Relaxed structures from a DFT study of an N dangling bond (backed by two Si) near the interface of Si3N4 on the polar faces of Al0.25Ga0.75N

They can include metastable forms and reference structures, such as a clean host or a free molecule. Learned potentials proposed many of the starting structures, and made any amorphous part.

A reaction's end (Al20Ga55H22N146Si50, net moment 1 μB), relaxed in r2SCAN:
293
Lattice="11.4786 0 0 -0.4415 11.4701 0 -0.3003 -0.2072 23.7841" pbc="T T T"
H 7.273 10.322 0.02
N 10.194 1.202 0.476
N 0.04 6.633 0.54
N 9.171 4.41 0.68
N 6.987 1.983 0.783
N 3.828 2.717 0.836
N 0.746 3.524 0.839
N 6.087 5.029 0.767
N 2.124 8.901 0.837
N 10.561 9.683 0.818
N 4.301 11.082 0.778
N 1.633 0.419 0.945
N 3.099 5.808 0.944
N 8.302 7.373 0.918
N 5.242 8.045 0.907
N 7.466 10.426 1.006
Ga 8.739 2.5 1.241
Ga 10.138 7.86 1.329
Al 9.248 10.971 1.312
Ga 6.533 0.281 1.422
Ga 3.357 0.896 1.437
Al 0.402 1.681 1.353
Ga 5.686 3.191 1.396
Ga 10.948 4.875 1.399
Ga 7.833 5.574 1.443
Al 4.762 6.272 1.447
Ga 1.789 7.052 1.371
Al 0.838 10.19 1.41
Ga 2.576 4.1 1.455
Ga 6.985 8.635 1.54
Ga 3.9 9.333 1.493
N 9.227 10.941 3.23
N 0.357 1.758 3.27
N 8.789 2.518 3.251
N 10.964 4.849 3.311
N 10.102 7.846 3.29
N 0.861 10.079 3.321
N 6.527 0.21 3.37
N 3.49 0.958 3.383
N 5.661 3.325 3.355
N 2.575 4.06 3.403
N 7.825 5.55 3.367
N 4.824 6.332 3.369
N 1.735 7.116 3.369
N 6.948 8.617 3.449
N 3.897 9.323 3.419
Ga 1.683 0.448 3.918
Ga 10.097 1.245 3.94
Ga 6.997 2.017 3.93
Al 3.042 5.832 3.922
Ga 10.547 9.653 3.927
Ga 3.902 2.757 3.986
Ga 0.804 3.521 3.964
Ga 9.201 4.29 3.95
Al 6.087 5.06 3.972
Ga -0.033 6.612 3.989
Ga 8.332 7.346 3.974
Al 5.216 8.081 4.012
Al 2.137 8.859 3.994
Ga 7.455 10.438 3.967
Ga 4.344 11.147 4.032
N 3.001 5.848 5.848
N 1.695 0.464 5.891
N 10.098 1.232 5.894
N 6.99 1.962 5.902
N 3.897 2.754 5.929
N 0.776 3.548 5.92
N 9.254 4.304 5.901
N 6.109 5.047 5.858
N -0.029 6.562 5.941
N 8.337 7.364 5.911
N 5.193 8.133 5.892
N 2.166 8.857 5.896
N 10.537 9.657 5.88
N 7.424 10.46 5.92
N 4.371 11.133 5.984
Al 6.549 0.218 6.531
Ga 8.763 2.503 6.513
Ga 5.672 3.263 6.533
Ga 2.572 4.055 6.521
Al 10.984 4.806 6.522
Ga 7.876 5.561 6.497
Ga 4.777 6.324 6.517
Al 1.724 7.1 6.489
Ga 10.115 7.878 6.529
Ga 6.979 8.648 6.503
Al 3.895 9.37 6.523
Ga 0.833 10.149 6.548
Ga 9.213 10.921 6.543
Ga 3.455 0.968 6.561
Ga 0.386 1.741 6.557
N 6.541 0.222 8.436
N 10.996 4.795 8.419
N 7.832 5.558 8.434
N 1.732 7.101 8.379
N 6.949 8.631 8.447
N 3.926 9.334 8.413
N 3.426 1.006 8.524
N 0.419 1.703 8.529
N 8.761 2.508 8.456
N 5.636 3.289 8.492
N 2.617 4.011 8.482
N 4.833 6.32 8.476
N 10.11 7.917 8.47
N 0.85 10.195 8.521
N 9.215 10.921 8.496
Ga 9.204 4.316 9.031
Ga -0.033 6.611 9.022
Ga 8.319 7.366 9.014
Al 5.227 8.095 9.029
Ga 10.089 1.242 9.114
Ga 6.984 2.004 9.095
Al 3.904 2.76 9.102
Ga 0.848 3.519 9.128
Al 6.112 5.037 9.052
Ga 3.026 5.82 9.088
Ga 2.159 8.863 9.112
Ga 7.431 10.413 9.086
Ga 4.313 11.139 9.066
Al 1.722 0.457 9.167
Ga 10.563 9.698 9.189
N 6.136 5.006 10.946
N -0.008 6.653 10.944
N 8.35 7.388 10.922
N 5.216 8.093 10.916
N 3.91 2.768 11.001
N 9.204 4.318 10.958
N 2.972 5.848 11.036
N 7.434 10.418 11.048
N 4.269 11.056 11.007
N 1.691 0.457 11.09
N 10.068 1.307 11.064
N 7.044 1.989 11.069
N 0.827 3.496 11.127
N 2.186 8.813 11.08
N 10.563 9.762 11.209
Ga 10.985 4.874 11.51
Ga 6.468 0.174 11.595
Al 8.785 2.591 11.591
Ga 5.673 3.236 11.637
Ga 7.868 5.628 11.584
Ga 4.791 6.279 11.556
Ga 10.104 7.907 11.603
Ga 6.989 8.601 11.565
Al 3.935 9.274 11.607
Ga 3.478 0.973 11.712
Al 0.358 1.709 11.651
Al 1.678 7.078 11.675
Ga 2.612 4.061 11.776
Ga 9.134 11.03 11.757
Ga 0.949 10.123 11.869
H 0.233 1.496 13.227
H 3.704 1.126 13.287
N 6.098 0.024 13.427
N 8.931 2.966 13.414
N 10.84 5.214 13.436
N 8.104 5.779 13.492
N 5.021 6.118 13.454
N 1.407 7.162 13.547
N 10.002 7.826 13.498
N 6.986 8.288 13.452
N 2.963 4.284 13.645
N 4.066 8.704 13.557
N 5.581 3.153 13.736
N 9.024 0 13.806
N 1.576 9.838 13.815
H 6.554 3.406 13.949
H 0.024 4.541 13.86
Si 9.21 4.602 13.921
Si 8.403 7.422 14.012
Si 5.495 7.628 14.046
H 4.269 9.639 13.951
Si -0.199 6.853 14.113
Si 4.554 4.669 14.208
H 0.491 2.617 14.276
Si 2.392 8.354 14.316
H 9.324 10.972 14.356
Si 5.614 1.355 14.462
Si 6.957 11.186 14.491
Si 8.849 1.716 14.57
N 0.594 3.364 14.976
Si 2.194 3.903 15.11
Si 0.888 10.598 15.112
N 7.27 1.388 15.156
N 1.52 0.796 15.387
N 10.66 10.644 15.533
N 9.317 4.346 15.586
N 3.371 2.73 15.702
N 8.459 7.865 15.714
N 4.657 0.463 15.771
N 10.097 1.838 15.78
N 5.687 7.655 15.76
N 6.584 10.179 15.792
N 4.648 4.848 15.942
N -0.404 6.773 15.862
Si 10.683 3.443 16.007
N 2.805 8.046 16.004
Si -0.104 0.797 16.15
Si 3.02 1.173 16.146
N 1.928 5.259 16.232
H 7.397 4.133 16.261
H 6.735 4.466 16.256
Si 7.033 8.591 16.302
N 1.27 10.005 16.75
Si 4.51 3.351 16.847
Si 9.783 7.555 16.752
Si 4.366 7.927 16.75
Si 5.263 10.865 16.782
H 6.398 2.084 16.952
Si 0.486 5.749 17.006
Si 3.406 5.404 17.057
Si -0.381 10.181 17.152
N 4.237 9.576 17.388
N -0.384 4.202 17.462
Si 2.502 9.161 17.455
N 5.653 2.358 17.597
H 6.783 6.097 17.728
N 2.584 1.35 17.793
N 10.282 8.902 17.793
N -0.151 0.302 17.868
N 6.843 0.124 18.038
N 9.397 6.427 17.96
N 4.034 6.705 17.956
N 7.077 8.77 18.014
N 3.458 4.01 18.055
H 2.016 0.616 18.19
N 0.6 6.746 18.442
H 8.745 2.129 18.491
Si 7.922 5.988 18.646
Si 7.362 10.361 18.742
Si 2.653 2.73 18.798
Si 10.044 3.89 18.889
Si 5.899 1.274 19.018
N 9.64 2.204 18.969
N 8.337 4.418 19.187
Si 10.56 6.515 19.233
N 2.102 8.847 19.193
Si 10.353 0.682 19.279
N 8.969 10.669 19.364
Si 10.101 9.292 19.496
Si 6.499 8.119 19.578
Si 4.264 6.276 19.677
N 4.966 -0.065 19.817
N 1.28 3.021 19.826
Si 1.599 7.265 19.795
N 10.917 4.971 19.925
N 3.795 2.305 19.986
N 5.414 4.901 20.017
N 2.555 5.856 20.133
N 7.498 6.858 20.11
N 4.889 7.92 20.128
N 6.387 2.474 20.238
N 9.899 7.773 20.185
N 6.631 9.751 20.179
Si 7.1 4.041 20.293
N 2.132 0.317 20.371
N -0.035 9.887 20.45
Si 1.71 10.061 20.438
Si 1.11 4.649 20.468
Si 4.883 3.371 20.615
Si 3.763 0.743 20.656
Si 4.774 9.733 20.662
Si 1.116 1.593 20.914
N 10.976 0.933 21.001
H -0.397 10.699 20.967
Si 8.689 7.373 21.328
N 0.701 7.368 21.418
H 0.157 8.231 21.375
N 3.129 9.874 21.536
Si 7.253 10.092 21.777
N 8.358 0.283 22.018
N 7.342 4.321 22.034
N 0.764 4.828 22.183
N 9.543 6.029 22.22
N 8.199 8.746 22.185
H 7.554 0.829 22.35
N 4.063 0.942 22.334
N 4.5 3.649 22.272
N 5.523 10.146 22.267
Si 9.798 1.256 22.375
N 1.659 2.295 22.399
N 10.1 3.035 22.381
H 5.466 6.142 22.393
Si -0.167 6.243 22.503
Si 8.952 4.405 22.688
Si 5.759 4.752 22.797
Si 4.042 10.827 22.813
Si 3.415 2.414 22.899
Si 0.362 3.35 22.899
H 1.9 8.674 23.6
H 10.207 9.453 23.578
H 7.944 7.328 23.691
H 4.972 7.898 23.671

A reaction's end (Al20Ga55H22N146Si50, net moment 1 μB), relaxed in r2SCAN:
293
Lattice="11.4786 0 0 -0.4415 11.4701 0 -0.3003 -0.2072 23.7841" pbc="T T T"
H 7.271 10.32 0.022
N 10.197 1.201 0.478
N 0.042 6.631 0.543
N 9.174 4.408 0.683
N 6.99 1.981 0.784
N 3.832 2.716 0.838
N 0.749 3.522 0.842
N 6.09 5.027 0.77
N 2.125 8.899 0.84
N 10.562 9.681 0.82
N 4.304 11.08 0.781
N 1.636 0.417 0.946
N 3.102 5.806 0.946
N 8.303 7.371 0.92
N 5.244 8.043 0.91
N 7.468 10.424 1.006
Ga 8.741 2.498 1.244
Ga 10.14 7.858 1.332
Al 9.249 10.969 1.313
Ga 6.536 0.279 1.425
Ga 3.359 0.894 1.439
Al 0.404 1.679 1.356
Ga 5.688 3.189 1.399
Ga 10.951 4.873 1.402
Ga 7.835 5.573 1.447
Ga 1.792 7.049 1.375
Al 0.84 10.188 1.412
Ga 2.579 4.098 1.458
Al 4.764 6.27 1.45
Ga 6.987 8.633 1.542
Ga 3.901 9.331 1.496
N 9.228 10.938 3.232
N 0.358 1.755 3.272
N 8.79 2.515 3.253
N 10.965 4.846 3.313
N 10.103 7.843 3.292
N 0.861 10.076 3.323
N 6.527 0.207 3.373
N 3.491 0.955 3.385
N 5.662 3.321 3.358
N 2.576 4.057 3.406
N 7.825 5.547 3.37
N 4.825 6.329 3.372
N 1.736 7.113 3.372
N 3.897 9.32 3.421
N 6.948 8.614 3.451
Ga 1.684 0.445 3.921
Ga 10.098 1.242 3.942
Ga 6.998 2.014 3.933
Al 3.042 5.829 3.926
Ga 10.547 9.65 3.93
Ga 3.903 2.754 3.989
Ga 0.805 3.518 3.967
Ga 9.202 4.287 3.953
Al 6.088 5.057 3.975
Ga -0.032 6.61 3.992
Ga 8.333 7.343 3.977
Al 5.217 8.079 4.014
Al 2.137 8.857 3.997
Ga 7.456 10.435 3.969
Ga 4.344 11.144 4.035
N 1.694 0.46 5.893
N 10.098 1.228 5.895
N 6.989 1.958 5.904
N 3.896 2.751 5.931
N 0.776 3.544 5.922
N 9.254 4.3 5.903
N 6.107 5.043 5.86
N 3 5.844 5.851
N -0.03 6.559 5.943
N 8.337 7.36 5.913
N 5.192 8.13 5.894
N 2.165 8.853 5.898
N 10.537 9.652 5.882
N 7.423 10.456 5.922
N 4.37 11.129 5.986
Al 6.549 0.213 6.533
Ga 8.763 2.499 6.515
Ga 5.671 3.259 6.536
Ga 2.571 4.051 6.525
Al 10.984 4.802 6.524
Ga 7.875 5.557 6.499
Ga 4.775 6.32 6.52
Al 1.722 7.096 6.494
Ga 10.114 7.874 6.533
Ga 6.978 8.644 6.506
Al 3.894 9.366 6.526
Ga 9.212 10.916 6.544
Ga 3.454 0.964 6.565
Ga 0.386 1.738 6.56
Ga 0.832 10.145 6.551
N 6.539 0.216 8.437
N 10.994 4.791 8.421
N 7.829 5.553 8.435
N 1.729 7.096 8.383
N 6.947 8.626 8.45
N 3.924 9.329 8.415
N 3.424 1.001 8.528
N 0.419 1.7 8.531
N 8.759 2.502 8.457
N 5.633 3.284 8.494
N 2.613 4.006 8.486
N 4.83 6.315 8.479
N 10.108 7.911 8.475
N 0.848 10.191 8.524
N 9.214 10.915 8.496
Ga 9.201 4.311 9.033
Ga -0.036 6.604 9.028
Ga 8.317 7.36 9.017
Al 5.224 8.091 9.032
Ga 10.089 1.236 9.114
Ga 6.983 1.998 9.096
Al 3.901 2.756 9.106
Ga 0.844 3.516 9.134
Al 6.109 5.032 9.053
Ga 3.023 5.815 9.092
Ga 2.156 8.857 9.116
Ga 7.429 10.408 9.087
Ga 4.311 11.134 9.068
Al 1.72 0.453 9.172
Ga 10.561 9.693 9.192
N 6.131 5.001 10.947
N 8.345 7.382 10.926
N 5.213 8.088 10.919
N 3.905 2.764 11.005
N 9.197 4.313 10.957
N 2.967 5.842 11.04
N -0.014 6.644 10.95
N 7.432 10.411 11.049
N 4.265 11.049 11.008
N 1.689 0.454 11.096
N 10.07 1.296 11.059
N 7.042 1.981 11.068
N 0.821 3.494 11.134
N 2.182 8.807 11.084
N 10.56 9.755 11.212
Ga 10.972 4.868 11.525
Ga 6.466 0.167 11.594
Al 8.788 2.579 11.585
Ga 5.671 3.229 11.636
Ga 7.862 5.621 11.585
Ga 4.786 6.273 11.559
Ga 10.101 7.901 11.605
Ga 6.985 8.596 11.566
Al 3.93 9.268 11.61
Ga 3.477 0.968 11.714
Al 0.354 1.706 11.657
Al 1.672 7.071 11.679
Ga 2.606 4.057 11.784
Ga 9.133 11.025 11.759
Ga 0.945 10.117 11.872
H 0.23 1.506 13.234
H 3.718 1.123 13.292
N 6.093 0.007 13.425
N 8.943 2.947 13.394
N 10.803 5.203 13.451
N 8.08 5.772 13.5
N 5.01 6.112 13.456
N 9.994 7.819 13.499
N 6.981 8.284 13.454
N 1.397 7.153 13.551
N 4.059 8.695 13.56
N 5.573 3.143 13.73
N 2.952 4.278 13.657
N 9.024 -0.006 13.806
N 1.574 9.833 13.82
H -0.009 4.535 13.871
Si 9.158 4.57 13.93
H 6.543 3.397 13.957
Si 8.397 7.417 14.01
Si 5.489 7.62 14.047
H 4.263 9.63 13.954
Si -0.21 6.844 14.12
Si 4.552 4.66 14.212
H 0.454 2.643 14.295
Si 2.384 8.345 14.32
H 9.322 10.969 14.357
Si 5.606 1.343 14.453
Si 6.957 11.179 14.487
Si 8.84 1.718 14.569
N 0.56 3.383 15.002
N 7.262 1.38 15.147
Si 2.177 3.9 15.122
Si 0.894 10.604 15.115
N 1.524 0.805 15.383
N 10.668 10.647 15.538
N 9.242 4.346 15.6
N 3.372 2.739 15.711
N 8.464 7.859 15.718
N 4.657 0.462 15.772
N 10.094 1.839 15.774
N 5.688 7.654 15.76
N 6.587 10.176 15.794
N 4.684 4.847 15.945
N -0.384 6.797 15.873
Si 10.633 3.454 16.03
N 2.805 8.046 16.01
Si -0.103 0.807 16.142
Si 3.023 1.178 16.148
H 7.092 4.074 16.151
H 9.101 5.144 16.204
N 1.94 5.254 16.248
Si 7.034 8.588 16.301
Si 4.537 3.352 16.843
Si 9.804 7.588 16.755
Si 4.369 7.928 16.753
N 1.282 10.021 16.756
Si 5.266 10.864 16.783
H 6.41 2.063 16.941
Si 0.495 5.753 17.01
Si 3.429 5.399 17.06
Si -0.368 10.198 17.158
N 4.243 9.575 17.391
N 11.078 4.205 17.476
Si 2.507 9.164 17.458
N 5.677 2.354 17.593
H 6.804 6.054 17.701
N 2.591 1.352 17.796
N 10.297 8.917 17.801
N -0.148 0.315 17.868
N 9.397 6.432 17.944
N 6.851 0.12 18.039
N 4.047 6.704 17.959
N 7.082 8.766 18.015
N 3.486 4.008 18.059
H 2.026 0.619 18.196
N 0.603 6.747 18.448
H 8.747 2.136 18.499
Si 7.925 5.991 18.652
Si 7.369 10.359 18.742
Si 2.667 2.734 18.798
Si 10.06 3.884 18.911
Si 5.911 1.273 19.019
N 9.639 2.204 18.984
N 8.352 4.427 19.199
Si 10.565 6.51 19.23
N 2.105 8.848 19.197
Si 10.358 0.683 19.283
N 8.975 10.67 19.369
Si 10.108 9.295 19.504
Si 6.5 8.123 19.579
Si 4.27 6.277 19.68
N 4.975 -0.064 19.819
N 1.292 3.026 19.828
Si 1.603 7.267 19.801
N 10.925 4.976 19.938
N 3.804 2.305 19.989
N 5.422 4.903 20.023
N 2.561 5.859 20.136
N 7.498 6.861 20.108
N 4.891 7.922 20.132
N 6.396 2.477 20.237
N 9.899 7.769 20.177
N 6.637 9.753 20.18
Si 7.108 4.044 20.298
N 2.138 0.318 20.372
Si 1.715 10.063 20.442
Si 1.121 4.653 20.474
N -0.031 9.888 20.461
Si 4.891 3.372 20.617
Si 3.77 0.743 20.657
Si 4.779 9.735 20.665
Si 1.123 1.596 20.914
N 10.983 0.936 21.003
H -0.391 10.702 20.976
Si 8.693 7.373 21.329
N 0.704 7.369 21.422
H 0.162 8.233 21.381
N 3.135 9.876 21.538
Si 7.259 10.093 21.778
N 8.364 0.283 22.02
N 7.347 4.322 22.038
N 0.772 4.829 22.188
N 9.546 6.03 22.222
N 8.206 8.747 22.182
N 4.069 0.942 22.337
N 4.506 3.649 22.274
N 5.529 10.147 22.269
H 7.56 0.828 22.355
Si 9.804 1.257 22.378
N 1.665 2.296 22.401
N 10.106 3.037 22.382
H 5.471 6.143 22.398
Si -0.163 6.242 22.506
Si 8.956 4.405 22.692
Si 5.764 4.752 22.8
Si 4.047 10.828 22.816
Si 3.421 2.414 22.902
Si 0.368 3.35 22.902
H 1.901 8.672 23.602
H 10.209 9.451 23.579
H 7.946 7.323 23.693
H 4.973 7.895 23.673

A reaction's end (Al20Ga55H22N146Si50, net moment 1 μB), relaxed in HSE06:
293
Lattice="11.4786 0 0 -0.4415 11.4701 0 -0.3003 -0.2072 23.7841" pbc="T T T"
H 7.301 10.316 0.022
N 10.197 1.202 0.475
N 0.04 6.633 0.534
N 9.172 4.41 0.678
N 6.991 1.982 0.802
N 3.83 2.716 0.832
N 0.749 3.524 0.836
N 6.089 5.028 0.764
N 2.124 8.902 0.846
N 10.563 9.683 0.829
N 4.304 11.077 0.772
N 8.306 7.374 0.921
N 5.245 8.043 0.916
N 1.636 0.418 0.96
N 3.1 5.808 0.964
N 7.472 10.422 1.01
Ga 8.743 2.499 1.243
Ga 10.141 7.859 1.334
Al 9.252 10.971 1.321
Ga 6.538 0.275 1.422
Ga 3.363 0.895 1.436
Al 0.405 1.68 1.356
Ga 5.686 3.193 1.396
Ga 10.951 4.874 1.393
Ga 7.833 5.575 1.441
Ga 1.788 7.053 1.374
Al 0.839 10.191 1.424
Ga 2.578 4.096 1.457
Al 4.764 6.27 1.453
Ga 6.988 8.633 1.546
Ga 3.901 9.331 1.496
N 9.229 10.939 3.238
N 0.359 1.759 3.273
N 8.794 2.518 3.253
N 10.965 4.849 3.307
N 10.104 7.843 3.295
N 0.863 10.078 3.332
N 6.529 0.206 3.371
N 3.496 0.957 3.383
N 5.663 3.324 3.356
N 2.576 4.056 3.404
N 7.827 5.549 3.365
N 4.829 6.331 3.374
N 1.734 7.115 3.371
N 3.899 9.323 3.421
N 6.95 8.615 3.454
Ga 1.688 0.449 3.915
Ga 10.099 1.245 3.942
Ga 7 2.015 3.926
Ga 9.204 4.289 3.95
Al 3.043 5.831 3.917
Ga 10.548 9.649 3.932
Ga 3.905 2.757 3.987
Ga 0.804 3.523 3.964
Al 6.09 5.057 3.974
Ga -0.032 6.609 3.992
Ga 8.332 7.343 3.977
Al 5.218 8.08 4.014
Al 2.141 8.856 3.997
Ga 7.455 10.437 3.97
Ga 4.347 11.145 4.035
N 3.003 5.845 5.846
N 1.697 0.463 5.89
N 10.099 1.229 5.895
N 6.991 1.96 5.9
N 3.899 2.752 5.929
N 0.777 3.546 5.92
N 9.255 4.302 5.901
N 6.111 5.044 5.86
N -0.028 6.56 5.942
N 8.338 7.361 5.914
N 5.196 8.131 5.894
N 2.168 8.854 5.898
N 10.538 9.653 5.883
N 7.426 10.457 5.922
N 4.372 11.131 5.986
Al 6.551 0.215 6.531
Ga 8.764 2.501 6.512
Ga 5.672 3.26 6.532
Ga 2.573 4.053 6.519
Al 10.986 4.803 6.523
Ga 7.877 5.559 6.498
Ga 4.777 6.321 6.514
Al 1.726 7.095 6.488
Ga 10.116 7.876 6.532
Ga 6.979 8.646 6.504
Al 3.898 9.366 6.523
Ga 0.835 10.148 6.546
Ga 9.214 10.919 6.544
Ga 3.456 0.966 6.561
Ga 0.388 1.739 6.555
N 6.542 0.219 8.437
N 10.996 4.792 8.42
N 7.833 5.554 8.435
N 1.733 7.097 8.378
N 6.951 8.628 8.448
N 3.928 9.331 8.413
N 3.428 1.002 8.524
N 0.42 1.701 8.527
N 8.761 2.504 8.456
N 5.637 3.286 8.49
N 2.617 4.009 8.48
N 4.833 6.316 8.474
N 10.11 7.913 8.473
N 0.85 10.191 8.518
N 9.215 10.918 8.497
Ga 9.204 4.311 9.03
Ga -0.033 6.607 9.02
Ga 8.319 7.362 9.015
Al 5.228 8.091 9.028
Ga 10.09 1.239 9.111
Ga 6.985 2.001 9.093
Al 3.904 2.759 9.1
Ga 0.85 3.515 9.124
Al 6.112 5.034 9.051
Ga 3.027 5.817 9.087
Ga 2.16 8.859 9.107
Ga 7.43 10.411 9.086
Ga 4.316 11.135 9.064
Al 1.722 0.454 9.163
Ga 10.564 9.695 9.189
N 6.135 5.002 10.945
N -0.01 6.648 10.943
N 8.349 7.384 10.922
N 5.217 8.087 10.916
N 3.91 2.765 10.999
N 9.205 4.314 10.958
N 2.971 5.844 11.035
N 7.434 10.413 11.05
N 4.271 11.049 11.004
N 1.691 0.452 11.084
N 10.068 1.302 11.058
N 7.043 1.984 11.066
N 0.829 3.495 11.121
N 2.184 8.81 11.075
N 10.562 9.757 11.209
Ga 10.986 4.869 11.508
Ga 6.469 0.17 11.596
Al 0.36 1.707 11.641
Al 8.786 2.585 11.585
Ga 5.673 3.232 11.633
Ga 7.868 5.624 11.58
Ga 4.79 6.274 11.556
Ga 10.103 7.902 11.603
Ga 6.988 8.596 11.566
Al 3.932 9.267 11.6
Ga 3.479 0.967 11.703
Al 1.677 7.076 11.674
Ga 2.612 4.058 11.773
Ga 9.135 11.028 11.752
Ga 0.948 10.119 11.865
H 0.241 1.493 13.218
H 3.697 1.119 13.283
N 6.1 0.033 13.429
N 8.934 2.959 13.407
N 10.839 5.206 13.437
N 8.105 5.771 13.488
N 5.022 6.106 13.453
N 1.399 7.162 13.546
N 9.997 7.815 13.496
N 6.983 8.275 13.452
N 2.959 4.283 13.646
N 4.062 8.692 13.554
N 5.577 3.144 13.74
N 9.024 0.002 13.809
N 1.574 9.834 13.813
H 0.019 4.536 13.865
Si 9.21 4.593 13.906
H 4.269 9.625 13.944
H 6.547 3.402 13.953
Si 8.4 7.411 14.012
Si 5.492 7.617 14.044
Si -0.205 6.847 14.111
Si 4.549 4.66 14.21
H 0.498 2.616 14.289
Si 2.388 8.352 14.312
H 9.322 10.976 14.359
Si 5.62 1.359 14.466
Si 6.957 11.193 14.493
Si 8.854 1.714 14.567
N 0.597 3.365 14.983
Si 2.196 3.91 15.116
Si 0.894 10.596 15.112
N 7.275 1.389 15.156
N 1.526 0.795 15.389
N 10.668 10.647 15.53
N 9.3 4.317 15.573
N 3.372 2.735 15.7
N 8.455 7.86 15.713
N 4.662 0.473 15.769
N 10.107 1.837 15.772
N 5.685 7.654 15.756
N 6.583 10.181 15.79
N 4.641 4.846 15.943
N -0.412 6.766 15.858
Si 10.684 3.442 16.006
N 2.805 8.046 16.002
Si -0.096 0.797 16.146
Si 3.024 1.177 16.145
N 1.923 5.259 16.24
H 7.393 4.173 16.327
H 6.733 4.511 16.332
Si 7.03 8.591 16.295
Si 9.782 7.554 16.75
Si 4.367 7.93 16.747
N 1.271 10.005 16.746
Si 4.505 3.351 16.848
Si 5.264 10.869 16.78
H 6.385 2.07 16.95
Si 0.475 5.749 17.005
Si 3.402 5.406 17.059
Si -0.379 10.183 17.149
Si 2.503 9.158 17.447
N 4.235 9.578 17.376
N 11.083 4.21 17.458
N 5.643 2.351 17.593
H 6.78 6.117 17.743
N 2.582 1.357 17.789
N 10.282 8.902 17.785
N -0.149 0.302 17.863
N 6.832 0.126 18.037
N 9.4 6.427 17.961
N 4.032 6.708 17.953
N 7.074 8.775 18.009
N 3.463 4.013 18.06
H 2.012 0.625 18.183
N 0.597 6.749 18.437
H 8.737 2.139 18.526
Si 7.926 5.996 18.652
Si 7.357 10.365 18.734
Si 2.66 2.73 18.8
Si 10.045 3.899 18.886
Si 5.884 1.28 19.017
N 9.65 2.212 18.965
N 8.34 4.427 19.193
Si 10.562 6.52 19.235
N 2.106 8.845 19.185
Si 10.358 0.686 19.275
N 8.968 10.675 19.352
Si 10.099 9.297 19.484
Si 6.5 8.122 19.572
Si 4.264 6.28 19.672
N 4.969 -0.067 19.816
N 1.291 3.027 19.829
Si 1.597 7.265 19.784
N 10.923 4.976 19.923
N 3.808 2.295 19.98
N 5.413 4.906 20.026
N 2.554 5.861 20.126
N 7.498 6.862 20.112
N 4.89 7.925 20.12
N 6.387 2.484 20.229
N 9.895 7.781 20.181
N 6.633 9.753 20.174
Si 7.096 4.055 20.293
N 2.131 0.32 20.363
N -0.032 9.892 20.43
Si 1.712 10.063 20.423
Si 1.113 4.657 20.465
Si 4.886 3.369 20.614
Si 3.762 0.733 20.657
Si 4.777 9.739 20.654
Si 1.12 1.599 20.909
H -0.39 10.702 20.948
N 10.981 0.935 20.999
Si 8.687 7.378 21.325
H 0.142 8.219 21.346
N 0.691 7.362 21.398
N 3.133 9.887 21.521
Si 7.255 10.091 21.771
N 8.367 0.276 22.022
N 7.342 4.323 22.033
N 0.764 4.827 22.18
N 9.541 6.029 22.215
N 8.194 8.745 22.184
H 7.561 0.828 22.332
N 4.06 0.94 22.334
N 4.502 3.644 22.27
N 5.525 10.147 22.257
Si 9.805 1.254 22.377
N 1.661 2.296 22.397
N 10.102 3.033 22.384
H 5.458 6.139 22.393
Si -0.172 6.239 22.493
Si 8.953 4.405 22.687
Si 5.758 4.749 22.792
Si 4.046 10.827 22.805
Si 3.415 2.412 22.896
Si 0.362 3.349 22.896
H 1.892 8.684 23.61
H 10.215 9.459 23.591
H 7.952 7.334 23.696
H 4.976 7.889 23.681
